Relaxed structures: I-42d AgInS2(101) on P2/c ScTaO4(010)

2 cells of AgInS2(101) on 3 of ScTaO4(010), with [11-1] along [101]; the film is strained by +3.2% and −4.2% in the plane and +1.0% along its normal. The learned potential PET-MAD placed the film on the substrate, for up to three pairs of terminations. DFT then relaxed up to 6 Å on each side of the interface, with the rest of the substrate held and the rest of the film rigid, and the same atoms of each slab alone.

The interface (20 Ag, 20 In, 96 O, 40 S, 24 Sc and 24 Ta atoms), relaxed in r2SCAN+rVV10:
224
Lattice="-4.6735 5.1068 0 -9.7366 -5.1068 0 0 0 61.44" pbc="T T F"
O -8.445 -2.82 6.748
O -10.849 0.28 6.749
O -6.046 0.28 6.749
O -1.242 0.28 6.749
O -8.315 2.287 6.748
O -3.511 2.287 6.748
Sc -9.647 -1.269 7.358
Sc -4.843 -1.269 7.358
Sc -4.713 3.837 7.358
Ta -7.312 -3.825 7.836
Ta -7.182 1.281 7.836
Ta -2.379 1.281 7.836
O -10.997 -2.278 8.369
O -6.194 -2.278 8.369
O -13.099 -0.264 8.373
O -8.296 -0.264 8.373
O -3.493 -0.264 8.373
O -6.064 2.829 8.369
O -8.347 -2.838 9.52
O -10.941 0.292 9.522
O -6.137 0.292 9.522
O -1.334 0.292 9.522
O -8.217 2.269 9.52
O -3.414 2.269 9.52
Ta -12.041 -1.275 9.981
Ta -7.237 -1.275 9.981
Ta -2.434 -1.275 9.981
Sc -9.704 -3.831 10.74
Sc -9.574 1.276 10.74
Sc -4.771 1.276 10.74
O -10.798 -2.083 11.137
O -5.994 -2.083 11.137
O -13.287 -0.47 11.138
O -8.484 -0.47 11.138
O -3.68 -0.47 11.138
O -5.864 3.024 11.137
O -8.549 -3.035 12.414
O -10.729 0.482 12.414
O -5.926 0.482 12.414
O -1.123 0.482 12.414
O -8.419 2.072 12.414
O -3.616 2.072 12.414
Sc -9.639 -1.277 12.77
Sc -4.836 -1.277 12.77
Sc -4.706 3.83 12.77
Ta -7.302 -3.83 13.594
Ta -7.173 1.277 13.594
Ta -2.369 1.277 13.594
O -11.017 -2.226 14.003
O -6.214 -2.226 14.003
O -13.064 -0.328 14.003
O -8.261 -0.328 14.003
O -3.458 -0.328 14.003
O -6.084 2.881 14.003
O -8.326 -2.881 15.2
O -10.952 0.328 15.2
O -6.149 0.328 15.2
O -1.346 0.328 15.2
O -8.196 2.226 15.2
O -3.393 2.226 15.2
Ta -12.041 -1.277 15.608
Ta -7.237 -1.277 15.608
Ta -2.434 -1.277 15.608
Sc -9.704 -3.83 16.433
Sc -9.574 1.277 16.433
Sc -4.771 1.277 16.433
O -10.794 -2.072 16.788
O -5.991 -2.072 16.788
O -13.288 -0.482 16.788
O -8.484 -0.482 16.788
O -3.681 -0.482 16.788
O -5.861 3.035 16.788
O -8.549 -3.035 18.09
O -10.729 0.482 18.09
O -5.926 0.482 18.09
O -1.123 0.482 18.09
O -8.419 2.072 18.09
O -3.616 2.072 18.09
Sc -9.639 -1.277 18.445
Sc -4.836 -1.277 18.445
Sc -4.706 3.83 18.445
Ta -7.302 -3.83 19.27
Ta -7.173 1.277 19.27
Ta -2.369 1.277 19.27
O -11.017 -2.226 19.678
O -6.214 -2.226 19.678
O -13.064 -0.328 19.678
O -8.261 -0.328 19.678
O -3.458 -0.328 19.678
O -6.084 2.881 19.678
O -8.326 -2.881 20.875
O -10.952 0.328 20.875
O -6.149 0.328 20.875
O -1.346 0.328 20.875
O -8.196 2.226 20.875
O -3.393 2.226 20.875
Ta -12.041 -1.277 21.284
Ta -7.237 -1.277 21.284
Ta -2.434 -1.277 21.284
Sc -9.704 -3.83 22.108
Sc -9.574 1.277 22.108
Sc -4.771 1.277 22.108
O -10.794 -2.072 22.464
O -5.991 -2.072 22.464
O -13.288 -0.482 22.464
O -8.484 -0.482 22.464
O -3.681 -0.482 22.464
O -5.861 3.035 22.464
O -1.114 0.481 23.739
O -3.611 2.076 23.701
O -8.516 -3.009 23.759
O -10.706 0.503 23.79
O -5.93 0.469 23.782
O -8.418 2.07 23.765
Sc -9.649 -1.287 24.128
Sc -4.838 -1.28 24.131
Sc -4.697 3.825 24.116
Ta -7.279 -3.794 24.95
Ta -7.188 1.266 24.933
Ta -2.362 1.308 24.895
O -11.034 -2.223 25.319
O -13.062 -0.271 25.285
O -3.458 -0.319 25.311
O -6.105 2.862 25.324
O -6.181 -2.215 25.442
O -8.26 -0.326 25.352
O -3.532 2.293 26.397
O -8.401 -2.808 26.524
O -1.342 0.319 26.493
O -6.147 0.323 26.627
O -10.976 0.369 26.634
O -8.233 2.226 26.567
Ta -7.097 3.834 26.923
Ta -12.178 -1.187 26.989
Ta -7.319 -1.231 27.026
Sc -9.792 -3.719 27.647
Sc -4.67 1.262 27.622
Sc -9.58 1.342 27.783
O -3.573 -0.372 28.024
O -11.238 -2.33 28.054
O -13.371 -0.312 28.078
O -8.494 -0.335 28.111
O -5.853 2.969 28.135
O -6.345 -2.231 28.372
S -8.31 2.424 29.966
S -9.502 -2.947 30.062
In -5.947 2.997 30.283
In -7.118 -2.606 30.394
S -4.098 1.321 30.424
S -11.005 0.203 30.605
In -1.777 1.682 31.377
In -8.847 0.739 31.653
S -5.57 4.537 32.107
S -7.172 -0.956 32.2
Ag -4.672 -0.239 32.342
Ag -12.834 -0.147 32.484
S -8.808 2.543 33.387
S -11.428 -2.166 33.472
Ag -8.947 -1.857 33.905
Ag -6.427 3.089 34.072
S -7.701 -3.95 34.715
S -5.091 1.039 34.658
In -10.011 1.673 35.314
In -2.806 1.673 35.314
S -8.743 -0.334 35.981
S -1.538 -0.334 35.981
In -13.609 0.177 36.631
In -6.404 0.177 36.631
S -12.437 -1.904 37.254
S -5.232 -1.904 37.254
Ag -10.054 -1.349 37.901
Ag -2.849 -1.349 37.901
S -8.857 -3.49 38.635
S -6.326 1.617 38.635
Ag -6.451 -2.97 39.205
Ag -3.919 2.137 39.205
S -9.819 0.089 40.002
S -2.614 0.089 40.002
In -9.988 -4.532 40.575
In -7.457 0.575 40.575
S -6.188 -1.433 41.242
S -3.657 3.674 41.242
In -11.054 -0.922 41.892
In -3.849 -0.922 41.892
S -9.882 -3.002 42.514
S -7.351 2.105 42.514
Ag -7.5 -2.447 43.161
Ag -4.968 2.659 43.161
S -10.976 0.519 43.896
S -3.771 0.519 43.896
Ag -8.569 1.039 44.465
Ag -1.365 1.039 44.465
S -7.265 -1.009 45.263
S -4.733 4.098 45.263
In -12.107 -0.523 45.836
In -4.902 -0.523 45.836
S -10.839 -2.531 46.502
S -8.307 2.576 46.502
In -8.5 -2.02 47.152
In -5.968 3.087 47.152
S -12.001 1.007 47.775
S -4.796 1.007 47.775
Ag -9.619 1.561 48.422
Ag -2.413 1.561 48.422
S -8.422 -0.58 49.156
S -1.217 -0.58 49.156
Ag -13.22 -0.06 49.726
Ag -6.015 -0.06 49.726
S -11.941 -2.129 50.543
S -4.736 -2.129 50.543
In -9.593 -1.595 51.082
In -7.061 3.511 51.082
S -8.262 -3.581 51.716
S -5.731 1.526 51.716
In -5.944 -3.045 52.537
In -3.413 2.062 52.537
S -9.322 -0.043 53.012
S -2.117 -0.043 53.012
Ag -13.906 -0.02 53.343
Ag -6.701 -0.02 53.343
Ag -11.204 -1.014 54.094
Ag -3.999 -1.014 54.094
S -6.072 -1.952 54.712
S -3.54 3.155 54.712

The strained slab of I-42d AgInS2(101) alone (20 Ag, 20 In and 40 S atoms), relaxed in r2SCAN+rVV10:
80
Lattice="-4.6735 5.1068 0 -9.7366 -5.1068 0 0 0 38.4" pbc="T T F"
S -10.142 -2.814 6.638
S -7.61 2.295 6.638
S -11.185 0.608 7.522
S -3.98 0.61 7.522
In -8.11 -2.713 7.868
In -5.579 2.396 7.869
In -8.954 1.233 8.36
In -1.751 1.231 8.36
S -7.643 -0.742 9.213
S -5.111 4.364 9.214
Ag -12.37 -0.161 9.598
Ag -5.165 -0.16 9.598
S -11.428 -2.438 10.409
S -8.897 2.67 10.409
Ag -9.045 -1.949 10.983
Ag -6.513 3.158 10.983
S -7.678 -3.962 11.792
S -5.146 1.145 11.793
In -9.995 1.629 12.365
In -2.79 1.629 12.365
S -8.727 -0.379 13.031
S -1.522 -0.378 13.031
In -13.592 0.132 13.681
In -6.387 0.132 13.681
S -12.42 -1.948 14.304
S -5.215 -1.948 14.304
Ag -10.038 -1.393 14.951
Ag -2.833 -1.393 14.951
S -8.841 -3.534 15.685
S -6.309 1.573 15.685
Ag -6.434 -3.014 16.255
Ag -3.903 2.093 16.255
S -9.803 0.045 17.052
S -2.598 0.045 17.052
In -9.972 -4.576 17.625
In -7.44 0.531 17.625
S -6.172 -1.477 18.292
S -3.641 3.63 18.292
In -11.038 -0.966 18.942
In -3.833 -0.966 18.942
S -9.866 -3.046 19.565
S -7.334 2.061 19.565
Ag -7.483 -2.492 20.212
Ag -4.952 2.615 20.212
S -10.96 0.474 20.946
S -3.755 0.474 20.946
Ag -8.553 0.994 21.516
Ag -1.348 0.994 21.516
S -7.248 -1.053 22.313
S -4.717 4.054 22.313
In -12.091 -0.568 22.886
In -4.886 -0.568 22.886
S -10.823 -2.575 23.553
S -8.291 2.532 23.553
In -8.483 -2.064 24.203
In -5.952 3.043 24.203
S -11.985 0.962 24.826
S -4.78 0.962 24.826
Ag -9.602 1.517 25.473
Ag -2.397 1.517 25.473
S -8.406 -0.624 26.207
S -1.201 -0.624 26.207
Ag -13.204 -0.104 26.776
Ag -5.999 -0.104 26.776
S -11.925 -2.173 27.594
S -4.72 -2.173 27.594
In -9.577 -1.64 28.133
In -7.045 3.467 28.133
S -8.246 -3.625 28.766
S -5.714 1.481 28.766
In -5.928 -3.089 29.587
In -3.396 2.018 29.587
S -9.306 -0.087 30.062
S -2.101 -0.088 30.062
Ag -13.89 -0.065 30.393
Ag -6.685 -0.065 30.393
Ag -11.187 -1.058 31.144
Ag -3.982 -1.058 31.144
S -6.056 -1.996 31.762
S -3.524 3.111 31.762

The interface (20 Ag, 20 In, 96 O, 40 S, 24 Sc and 24 Ta atoms), relaxed in r2SCAN+rVV10:
224
Lattice="-4.6735 5.1068 0 -9.7366 -5.1068 0 0 0 61.44" pbc="T T F"
O -8.445 -2.82 6.587
O -10.849 0.28 6.588
O -6.046 0.28 6.588
O -1.242 0.28 6.588
O -8.315 2.287 6.587
O -3.511 2.287 6.587
Sc -9.647 -1.269 7.197
Sc -4.843 -1.269 7.197
Sc -4.713 3.837 7.197
Ta -7.312 -3.825 7.675
Ta -7.182 1.281 7.675
Ta -2.379 1.281 7.675
O -10.997 -2.278 8.208
O -6.194 -2.278 8.208
O -13.099 -0.264 8.212
O -8.296 -0.264 8.212
O -3.493 -0.264 8.212
O -6.064 2.829 8.208
O -8.347 -2.838 9.359
O -10.941 0.292 9.361
O -6.137 0.292 9.361
O -1.334 0.292 9.361
O -8.217 2.269 9.359
O -3.414 2.269 9.359
Ta -12.041 -1.275 9.82
Ta -7.237 -1.275 9.82
Ta -2.434 -1.275 9.82
Sc -9.704 -3.831 10.579
Sc -9.574 1.276 10.579
Sc -4.771 1.276 10.579
O -10.798 -2.083 10.976
O -5.994 -2.083 10.976
O -13.287 -0.47 10.977
O -8.484 -0.47 10.977
O -3.68 -0.47 10.977
O -5.864 3.024 10.976
O -8.549 -3.035 12.253
O -10.729 0.482 12.253
O -5.926 0.482 12.253
O -1.123 0.482 12.253
O -8.419 2.072 12.253
O -3.616 2.072 12.253
Sc -9.639 -1.277 12.609
Sc -4.836 -1.277 12.609
Sc -4.706 3.83 12.609
Ta -7.302 -3.83 13.433
Ta -7.173 1.277 13.433
Ta -2.369 1.277 13.433
O -11.017 -2.226 13.842
O -6.214 -2.226 13.842
O -13.064 -0.328 13.842
O -8.261 -0.328 13.842
O -3.458 -0.328 13.842
O -6.084 2.881 13.842
O -8.326 -2.881 15.039
O -10.952 0.328 15.039
O -6.149 0.328 15.039
O -1.346 0.328 15.039
O -8.196 2.226 15.039
O -3.393 2.226 15.039
Ta -12.041 -1.277 15.448
Ta -7.237 -1.277 15.448
Ta -2.434 -1.277 15.448
Sc -9.704 -3.83 16.272
Sc -9.574 1.277 16.272
Sc -4.771 1.277 16.272
O -10.794 -2.072 16.628
O -5.991 -2.072 16.628
O -13.288 -0.482 16.628
O -8.484 -0.482 16.628
O -3.681 -0.482 16.628
O -5.861 3.035 16.628
O -8.549 -3.035 17.928
O -10.729 0.482 17.928
O -5.926 0.482 17.928
O -1.123 0.482 17.928
O -8.419 2.072 17.928
O -3.616 2.072 17.928
Sc -9.639 -1.277 18.284
Sc -4.836 -1.277 18.284
Sc -4.706 3.83 18.284
Ta -7.302 -3.83 19.108
Ta -7.173 1.277 19.108
Ta -2.369 1.277 19.108
O -11.017 -2.226 19.517
O -6.214 -2.226 19.517
O -13.064 -0.328 19.517
O -8.261 -0.328 19.517
O -3.458 -0.328 19.517
O -6.084 2.881 19.517
O -8.326 -2.881 20.714
O -10.952 0.328 20.714
O -6.149 0.328 20.714
O -1.346 0.328 20.714
O -8.196 2.226 20.714
O -3.393 2.226 20.714
Ta -12.041 -1.277 21.123
Ta -7.237 -1.277 21.123
Ta -2.434 -1.277 21.123
Sc -9.704 -3.83 21.947
Sc -9.574 1.277 21.947
Sc -4.771 1.277 21.947
O -10.794 -2.072 22.303
O -5.991 -2.072 22.303
O -13.288 -0.482 22.303
O -8.484 -0.482 22.303
O -3.681 -0.482 22.303
O -5.861 3.035 22.303
O -8.547 -3.043 23.59
O -10.729 0.459 23.597
O -5.915 0.482 23.577
O -1.123 0.495 23.615
O -8.418 2.082 23.574
O -3.611 2.092 23.615
Sc -9.643 -1.292 23.968
Sc -4.832 -1.274 23.96
Sc -4.704 3.843 23.97
Ta -7.159 1.295 24.737
Ta -7.287 -3.821 24.756
Ta -2.39 1.263 24.782
O -8.246 -0.314 25.129
O -6.204 -2.249 25.151
O -13.068 -0.308 25.218
O -3.46 -0.311 25.165
O -6.091 2.887 25.161
O -10.997 -2.258 25.256
O -8.343 -2.827 26.348
O -10.927 0.307 26.395
O -1.36 0.289 26.412
O -6.108 0.353 26.355
O -8.23 2.203 26.356
O -3.42 2.256 26.433
Ta -7.256 -1.194 26.791
Ta -12.046 -1.262 26.876
Ta -7.118 3.764 26.86
Sc -9.722 -3.787 27.353
Sc -9.613 1.299 27.513
Sc -4.729 1.25 27.562
O -6.069 -2.104 27.893
O -3.69 -0.499 27.905
O -8.376 -0.284 27.939
O -10.873 -2.203 28.03
O -13.213 -0.268 27.969
O -5.989 2.833 28.011
S -3.467 1.591 29.916
S -10.354 0.891 30.055
Ag -4.17 3.859 30.114
Ag -6.353 -1.837 30.218
Ag -11.043 -2.233 30.468
Ag -8.51 2.169 31.087
S -9.546 -4.389 31.443
S -6.91 0.174 31.399
In -4.572 0.861 31.938
In -11.787 0.779 32.061
S -3.289 -1.157 32.648
S -10.601 -1.292 32.79
In -5.617 4.501 33.235
In -8.233 -0.75 33.33
S -4.559 2.366 33.892
S -6.97 -2.776 33.974
Ag -4.581 -2.202 34.557
Ag -11.971 -2.295 34.677
S -8.111 0.736 35.308
S -0.906 0.736 35.308
Ag -8.236 -3.851 35.877
Ag -5.704 1.256 35.877
S -11.604 -0.792 36.675
S -4.399 -0.792 36.675
In -9.242 -0.306 37.248
In -2.037 -0.306 37.248
S -7.974 -2.314 37.914
S -5.442 2.793 37.914
In -5.634 -1.803 38.564
In -3.103 3.304 38.564
S -9.136 1.224 39.187
S -1.931 1.224 39.187
Ag -9.285 -3.329 39.834
Ag -6.753 1.778 39.834
S -12.761 -0.363 40.568
S -5.556 -0.362 40.568
Ag -10.355 0.158 41.138
Ag -3.15 0.158 41.138
S -9.05 -1.89 41.935
S -6.518 3.217 41.935
In -6.687 -1.404 42.508
In -4.156 3.702 42.508
S -10.092 1.695 43.175
S -2.888 1.695 43.175
In -10.285 -2.901 43.825
In -7.753 2.206 43.825
S -13.786 0.125 44.448
S -6.581 0.125 44.448
Ag -11.404 0.68 45.095
Ag -4.199 0.68 45.095
S -10.207 -1.461 45.829
S -3.002 -1.461 45.829
Ag -7.8 -0.941 46.399
Ag -5.269 4.166 46.399
S -6.495 -2.988 47.196
S -3.964 2.119 47.196
In -11.338 -2.503 47.769
In -8.806 2.604 47.769
S -10.07 -4.51 48.436
S -7.538 0.597 48.436
In -7.73 -3.999 49.086
In -5.199 1.108 49.086
S -11.232 -0.973 49.709
S -4.027 -0.973 49.709
Ag -8.86 -0.429 50.395
Ag -1.655 -0.429 50.395
S -7.667 -2.583 51.098
S -5.136 2.524 51.098
Ag -12.575 -1.79 51.713
Ag -5.37 -1.79 51.713
S -8.587 1.228 52.319
S -1.382 1.228 52.319
In -8.732 -3.627 53.121
In -6.201 1.48 53.121
In -9.881 -0.325 53.658
In -2.676 -0.326 53.658
S -12.277 -0.546 53.906
S -5.072 -0.546 53.906
S -8.619 -1.937 54.864
S -6.088 3.17 54.864

The strained slab of I-42d AgInS2(101) alone (20 Ag, 20 In and 40 S atoms), relaxed in r2SCAN+rVV10:
80
Lattice="-4.6735 5.1068 0 -9.7366 -5.1068 0 0 0 38.4" pbc="T T F"
S -10.704 1.397 6.626
S -3.498 1.395 6.627
Ag -6.599 -1.52 7.25
Ag -4.067 3.586 7.251
Ag -11.336 -2.853 7.931
Ag -8.805 2.252 7.931
S -9.485 -4.606 8.404
S -6.953 0.5 8.405
In -11.677 0.836 8.794
In -4.471 0.835 8.793
S -10.489 -1.204 9.586
S -3.284 -1.205 9.588
In -8.132 -0.729 10.238
In -5.599 4.377 10.238
S -6.972 -2.816 10.821
S -4.438 2.29 10.822
Ag -11.825 -2.214 11.495
Ag -4.622 -2.215 11.496
S -8.086 0.733 12.218
S -0.881 0.733 12.218
Ag -8.21 -3.853 12.787
Ag -5.679 1.254 12.787
S -11.579 -0.794 13.585
S -4.374 -0.794 13.585
In -9.217 -0.308 14.158
In -2.012 -0.308 14.158
S -7.948 -2.316 14.824
S -5.417 2.791 14.824
In -5.609 -1.805 15.474
In -3.078 3.302 15.474
S -9.111 1.221 16.097
S -1.905 1.221 16.097
Ag -9.259 -3.331 16.744
Ag -6.728 1.776 16.744
S -12.736 -0.365 17.478
S -5.531 -0.365 17.478
Ag -10.329 0.155 18.048
Ag -3.124 0.155 18.048
S -9.025 -1.892 18.845
S -6.493 3.215 18.845
In -6.662 -1.407 19.418
In -4.131 3.7 19.418
S -10.067 1.693 20.085
S -2.862 1.693 20.085
In -10.26 -2.903 20.735
In -7.728 2.204 20.735
S -13.761 0.123 21.358
S -6.556 0.123 21.358
Ag -11.379 0.678 22.005
Ag -4.173 0.678 22.005
S -10.182 -1.463 22.739
S -2.977 -1.463 22.739
Ag -7.775 -0.943 23.309
Ag -5.243 4.164 23.309
S -6.47 -2.99 24.106
S -3.939 2.116 24.106
In -11.313 -2.505 24.679
In -8.781 2.602 24.679
S -10.044 -4.512 25.346
S -7.513 0.595 25.346
In -7.705 -4.001 25.996
In -5.174 1.105 25.996
S -11.207 -0.975 26.619
S -4.002 -0.975 26.619
Ag -8.835 -0.432 27.304
Ag -1.63 -0.432 27.304
S -7.642 -2.585 28.008
S -5.11 2.522 28.008
Ag -12.55 -1.792 28.623
Ag -5.345 -1.792 28.623
S -8.562 1.225 29.229
S -1.356 1.225 29.229
In -8.707 -3.629 30.031
In -6.176 1.478 30.031
In -9.856 -0.328 30.568
In -2.651 -0.328 30.568
S -12.252 -0.548 30.816
S -5.047 -0.548 30.816
S -8.594 -1.939 31.774
S -6.062 3.167 31.774
